Relaxed surfaces of Y3As4LiMg (R3m)

Miller indices refer to the conventional cell with roughly a = 4.2 Å, c = 81.9 Å. A slab's termination, or an adsorbate's site, needn't be the most stable one. Unless it was free, the lattice is the bulk crystal's, which may come from another functional.

A (0 1 -1 17) slab (32 As, 8 Li, 8 Mg and 24 Y atoms), relaxed in r2SCAN+rVV10 with the first 26 atoms held:
72
Lattice="4.1619 0 0 2.0809 34.0198 0 0 0 26.0749" pbc="T T F"
As 2.081 17.474 10.993
Mg 4.162 15.945 11.348
Li 4.162 13.053 12.181
As 4.162 21.115 12.224
Y 2.081 23.224 12.305
As 4.162 25.237 12.314
Y 2.081 27.315 12.371
As 4.162 29.335 12.386
Y 2.081 31.402 12.435
Y 4.162 1.474 12.502
As 2.081 3.504 12.524
As 4.162 33.43 12.455
Y 4.162 5.572 12.574
As 2.081 7.598 12.592
Mg 2.081 19.563 12.561
Y 4.162 9.681 12.655
As 2.081 11.69 12.66
Li 2.081 16.698 13.415
As 4.162 15.31 13.875
Mg 2.081 13.781 14.23
Li 2.081 10.889 15.063
As 2.081 18.951 15.106
Y 4.162 21.06 15.188
As 2.081 23.073 15.196
Y 4.162 25.151 15.254
As 2.081 27.171 15.268
Li 2.081 21.394 7.489
As 4.162 19.894 7.942
Mg 2.081 18.667 8.623
Li 2.081 15.084 9.298
As 2.081 23.411 9.315
As 2.081 27.419 9.414
As 4.162 1.52 9.538
Y 4.162 25.436 9.518
As 2.081 31.467 9.475
As 4.162 5.612 9.604
Mg 4.162 21.858 9.645
Y 4.162 29.462 9.588
Y 2.081 3.579 9.725
As 4.162 9.719 9.7
As 4.162 13.823 9.722
Y 4.162 33.521 9.654
Y 2.081 7.671 9.798
Y 2.081 11.787 9.867
Li 4.162 18.966 10.528
Y 4.162 29.244 15.302
As 2.081 31.268 15.303
As 4.162 1.332 15.362
Y 2.081 3.398 15.436
As 4.162 5.415 15.433
Y 4.162 33.331 15.361
Mg 4.162 17.379 15.521
Y 2.081 7.48 15.618
As 4.162 9.535 15.657
Li 4.162 14.542 16.32
As 2.081 13.171 16.931
Mg 4.162 11.679 17.001
Y 2.081 19.055 17.936
Y 2.081 23.1 18.005
Li 4.162 8.476 18.108
As 4.162 20.994 18.126
Y 2.081 27.155 18.071
Y 2.081 31.209 18.117
Y 4.162 1.226 18.179
Mg 2.081 15.426 18.196
As 4.162 16.912 18.152
As 4.162 25.069 18.2
As 4.162 29.141 18.249
Y 4.162 5.242 18.283
As 4.162 33.187 18.301
As 2.081 3.174 18.365
As 2.081 7.136 18.453

A (0 1 -1 17) slab (32 As, 8 Li, 8 Mg and 24 Y atoms), relaxed in r2SCAN+rVV10 with the first 31 atoms held:
72
Lattice="4.1619 0 0 2.0809 34.0198 0 0 0 25.9968" pbc="T T F"
Y 2.081 8.442 10.723
As 4.162 10.463 10.738
Y 2.081 12.529 10.787
As 4.162 14.557 10.807
Mg 2.081 0.69 10.913
Y 2.081 16.621 10.854
As 4.162 18.651 10.876
Y 2.081 20.719 10.926
As 4.162 22.745 10.944
Y 2.081 24.829 11.006
As 4.162 26.837 11.012
Li 4.162 31.845 11.767
As 2.081 30.457 12.227
Mg 4.162 28.929 12.582
Li 4.162 26.036 13.415
As 2.081 0.078 13.458
Y 4.162 2.188 13.539
As 2.081 4.2 13.548
Y 4.162 6.278 13.606
As 2.081 8.299 13.62
Y 4.162 10.365 13.669
As 2.081 12.394 13.689
Y 4.162 14.457 13.736
As 2.081 16.487 13.758
Y 4.162 18.555 13.808
As 2.081 20.581 13.827
Mg 2.081 32.546 13.795
Y 4.162 22.665 13.889
As 2.081 24.673 13.894
Li 2.081 29.681 14.649
As 4.162 28.293 15.109
As 2.081 4.57 7.632
Li 4.162 30.361 7.567
As 2.081 8.563 7.764
As 2.081 12.601 7.826
Y 4.162 6.623 7.886
Y 4.162 10.616 7.945
As 2.081 16.667 7.895
Y 4.162 14.659 8.007
As 2.081 20.75 7.963
As 2.081 24.851 8.032
As 2.081 28.966 8.017
Mg 4.162 3.217 8.105
Y 4.162 18.733 8.075
Y 4.162 22.827 8.147
Y 4.162 26.957 8.21
Li 2.081 33.925 8.831
As 4.162 32.679 9.243
Mg 2.081 31.096 9.622
As 4.162 2.248 10.526
Li 2.081 28.231 10.484
Y 2.081 4.378 10.645
As 4.162 6.38 10.708
Mg 2.081 26.69 15.62
Y 2.081 0.153 16.28
Li 2.081 23.776 16.335
Y 2.081 4.213 16.359
Y 2.081 8.274 16.428
Mg 4.162 30.557 16.388
As 2.081 32.061 16.445
As 4.162 2.119 16.464
Y 2.081 12.336 16.497
As 4.162 6.193 16.55
As 4.162 10.267 16.614
Y 2.081 16.384 16.564
Y 2.081 20.404 16.645
As 4.162 14.326 16.68
As 4.162 18.356 16.746
As 4.162 22.327 16.843
Li 4.162 27.333 17.735
As 2.081 25.967 18.127
Mg 4.162 24.512 18.207

A (0001) slab (8 As, 2 Li, 2 Mg and 6 Y atoms), relaxed in r2SCAN+rVV10 with the first 10 atoms held:
18
Lattice="4.1619 0 0 -2.0809 3.6043 0 0 0 40.6933" pbc="T T F"
As 0 2.403 12.31
Y 0 0 14.046
As 2.081 1.201 15.661
Y 0 2.403 17.357
As 0 0 18.981
Y 2.081 1.201 20.664
As 0 2.403 22.298
Y 0 0 23.977
As 2.081 1.201 25.613
Y 0 2.403 27.297
Mg 0 0 7.78
As 2.081 1.201 8.631
Li 0 2.403 9.611
Mg 2.081 1.201 11.359
As 0 0 28.902
Y 2.081 1.201 30.648
As 0 2.403 32.22
Li 0 0 33.109

A (0 1 -1 11) slab (32 As, 8 Li, 8 Mg and 24 Y atoms), relaxed in r2SCAN+rVV10 with the first 31 atoms held:
72
Lattice="4.1619 0 0 2.0809 30.2465 0 0 0 29.5349" pbc="T T F"
As 2.081 18.544 11.941
Mg 2.081 2.494 12.159
Y 4.162 16.547 12.307
As 2.081 14.512 12.654
Y 4.162 12.518 13.021
Li 2.081 26.278 13.026
As 2.081 10.479 13.366
Li 4.162 30.091 13.543
Y 4.162 8.493 13.737
As 4.162 25.031 13.757
As 2.081 6.442 14.077
Y 2.081 23.058 14.134
As 2.081 28.816 14.26
Y 4.162 4.465 14.452
As 4.162 21.001 14.47
As 2.081 2.379 14.774
Y 2.081 19.009 14.838
Mg 4.162 27.384 14.899
As 4.162 16.969 15.183
Mg 4.162 0.919 15.401
Y 2.081 14.972 15.549
As 4.162 12.938 15.896
Y 2.081 10.943 16.263
Li 4.162 24.703 16.268
As 4.162 8.905 16.608
Li 2.081 28.516 16.785
Y 2.081 6.918 16.979
As 2.081 23.456 16.999
As 4.162 4.867 17.319
Y 4.162 21.484 17.376
As 4.162 27.241 17.502
As 4.162 23.892 7.913
Y 2.081 25.643 7.864
Y 2.081 21.854 8.541
As 4.162 19.955 8.684
Y 2.081 17.953 9.209
As 4.162 15.975 9.382
Li 4.162 28.114 9.809
Y 2.081 13.996 9.909
As 4.162 11.975 10.1
Li 4.162 1.601 10.165
As 2.081 26.679 10.369
Y 2.081 10.015 10.61
As 2.081 0.226 10.838
As 4.162 7.974 10.817
Y 4.162 24.582 10.952
As 2.081 22.577 11.23
Y 2.081 6.03 11.308
As 4.162 3.979 11.491
Mg 2.081 29.16 11.637
Y 4.162 20.529 11.65
Y 2.081 2.897 17.673
As 2.081 19.402 17.661
As 4.162 0.785 18.013
Y 4.162 17.469 17.961
Mg 2.081 25.777 18.256
As 2.081 15.434 18.448
Y 4.162 13.447 18.661
Mg 4.162 29.561 18.738
As 2.081 11.42 19.166
Y 4.162 9.43 19.369
Li 2.081 22.993 19.469
As 2.081 7.402 19.88
Y 4.162 5.421 20.074
Li 4.162 26.869 20.091
As 4.162 21.745 20.324
As 2.081 3.387 20.571
Y 4.162 1.426 20.769
As 2.081 25.679 20.969
Mg 4.162 24.111 21.247
As 4.162 29.638 21.4
Mg 2.081 28.15 21.711
